Relaxed surfaces of Se7Bi9PbLa2O2 (Cm)

Miller indices refer to the conventional cell with roughly a = 21.6 Å, b = 4.2 Å, c = 14.7 Å, beta = 107.7°. A slab's termination, or an adsorbate's site, needn't be the most stable one. Unless it was free, the lattice is the bulk crystal's, which may come from another functional.

A (001) slab (9 Bi, 2 La, 2 O, 1 Pb and 7 Se atoms), relaxed in RPBE with the first 9 atoms held:
21
Lattice="4.1633 0 0 -2.0817 10.952 0 0 0 27.5877" pbc="T T F"
Se 0 6.501 11.196
Se 2.082 10.259 11.388
Se 2.082 2.858 11.487
Bi 2.082 5.394 13.299
Bi 0 1.644 13.369
Pb 0 8.95 13.409
Se 0 4.138 14.86
Se 2.082 0.524 15.041
Se 2.082 7.604 15.1
Se 2.082 5.141 7.819
O 0 1.589 8.764
O 0 9.128 8.76
La 2.082 0.561 9.289
La 2.082 8.052 9.281
Bi 0 3.946 9.376
Bi 0 6.545 17.647
Bi 2.082 10.239 17.775
Bi 2.082 2.917 17.874
Bi 0 8.911 19.597
Bi 0 1.653 19.732
Bi 2.082 5.408 19.66

A (001) slab with H added as an adsorbate (18 Bi, 1 H, 4 La, 4 O, 2 Pb and 14 Se atoms), relaxed in RPBE with the first 28 atoms held:
43
Lattice="8.3267 0 0 -2.0817 10.952 0 0 0 27.5877" pbc="T T F"
Bi 0 1.653 6.606
Bi 4.163 1.653 6.606
Bi 2.082 5.408 6.677
Bi 6.245 5.408 6.677
Bi 0 8.911 6.741
Bi 4.163 8.911 6.741
Bi 2.082 2.917 8.464
Bi 6.245 2.917 8.464
Bi 2.082 10.239 8.563
Bi 6.245 10.239 8.563
Bi 0 6.545 8.691
Bi 4.163 6.545 8.691
Se 2.082 7.604 11.238
Se 6.245 7.604 11.238
Se 2.082 0.524 11.296
Se 6.245 0.524 11.296
Se 0 4.138 11.478
Se 4.163 4.138 11.478
Pb 0 8.95 12.929
Pb 4.163 8.95 12.929
Bi 0 1.644 12.969
Bi 4.163 1.644 12.969
Bi 2.082 5.394 13.039
Bi 6.245 5.394 13.039
Se 2.082 2.858 14.851
Se 6.245 2.858 14.851
Se 2.082 10.259 14.95
Se 6.245 10.259 14.95
Se 0.002 6.59 15.198
Se 4.159 6.564 15.215
Bi -0.013 4.332 16.77
Bi 4.154 4.3 16.801
La 2.186 0.47 17.065
La 6.141 0.468 17.062
La 6.242 8.128 17.135
La 2.08 8.101 17.17
O 0.007 9.089 17.635
O 4.155 9.095 17.635
O 4.161 0.993 17.851
O -0.002 1.174 18.107
Se 2.062 5.265 18.507
Se 6.237 5.288 18.496
H -0.004 1.545 19.005

A (001) slab with OH added as an adsorbate (18 Bi, 1 H, 4 La, 5 O, 2 Pb and 14 Se atoms), relaxed in RPBE with the first 28 atoms held:
44
Lattice="8.3267 0 0 -2.0817 10.952 0 0 0 27.5877" pbc="T T F"
Bi 0 1.653 6.606
Bi 4.163 1.653 6.606
Bi 2.082 5.408 6.677
Bi 6.245 5.408 6.677
Bi 0 8.911 6.741
Bi 4.163 8.911 6.741
Bi 2.082 2.917 8.464
Bi 6.245 2.917 8.464
Bi 2.082 10.239 8.563
Bi 6.245 10.239 8.563
Bi 0 6.545 8.691
Bi 4.163 6.545 8.691
Se 2.082 7.604 11.238
Se 6.245 7.604 11.238
Se 2.082 0.524 11.296
Se 6.245 0.524 11.296
Se 0 4.138 11.478
Se 4.163 4.138 11.478
Pb 0 8.95 12.929
Pb 4.163 8.95 12.929
Bi 0 1.644 12.969
Bi 4.163 1.644 12.969
Bi 2.082 5.394 13.039
Bi 6.245 5.394 13.039
Se 2.082 2.858 14.851
Se 6.245 2.858 14.851
Se 2.082 10.259 14.95
Se 6.245 10.259 14.95
Se -0.027 6.577 14.948
Se 4.19 6.48 15.006
Bi -0.011 3.96 16.922
Bi 4.168 3.806 17.025
La 2.092 7.933 16.952
La 2.01 0.472 17.203
La 6.318 0.471 17.197
La 6.248 8.19 17.268
O -0.008 1.846 17.513
O 0.175 9.037 17.493
O 4.004 9.04 17.493
O 4.166 1.545 17.665
Se 2.095 5.036 18.528
Se 6.226 5.124 18.524
O 6.254 10.279 18.53
H 6.243 10.409 19.49

A (001) slab (18 Bi, 4 La, 4 O, 2 Pb and 14 Se atoms), relaxed in RPBE with the first 28 atoms held:
42
Lattice="8.3267 0 0 -2.0817 10.952 0 0 0 27.5877" pbc="T T F"
Bi 0 1.653 6.606
Bi 4.163 1.653 6.606
Bi 2.082 5.408 6.677
Bi 6.245 5.408 6.677
Bi 0 8.911 6.741
Bi 4.163 8.911 6.741
Bi 2.082 2.917 8.464
Bi 6.245 2.917 8.464
Bi 2.082 10.239 8.563
Bi 6.245 10.239 8.563
Bi 0 6.545 8.691
Bi 4.163 6.545 8.691
Se 2.082 7.604 11.238
Se 6.245 7.604 11.238
Se 2.082 0.524 11.296
Se 6.245 0.524 11.296
Se 0 4.138 11.478
Se 4.163 4.138 11.478
Pb 0 8.95 12.929
Pb 4.163 8.95 12.929
Bi 0 1.644 12.969
Bi 4.163 1.644 12.969
Bi 2.082 5.394 13.039
Bi 6.245 5.394 13.039
Se 2.082 2.858 14.851
Se 6.245 2.858 14.851
Se 2.082 10.259 14.95
Se 6.245 10.259 14.95
Se 0 6.512 15.13
Se 4.163 6.503 15.138
La 2.085 0.562 17.045
La 6.242 0.56 17.044
Bi -0.001 3.937 16.956
Bi 4.164 3.957 16.956
La 2.081 8.047 17.056
La 6.245 8.052 17.055
O -0.002 1.603 17.569
O 4.164 1.585 17.566
O 0 9.126 17.578
O 4.163 9.124 17.577
Se 2.081 5.14 18.516
Se 6.245 5.145 18.511
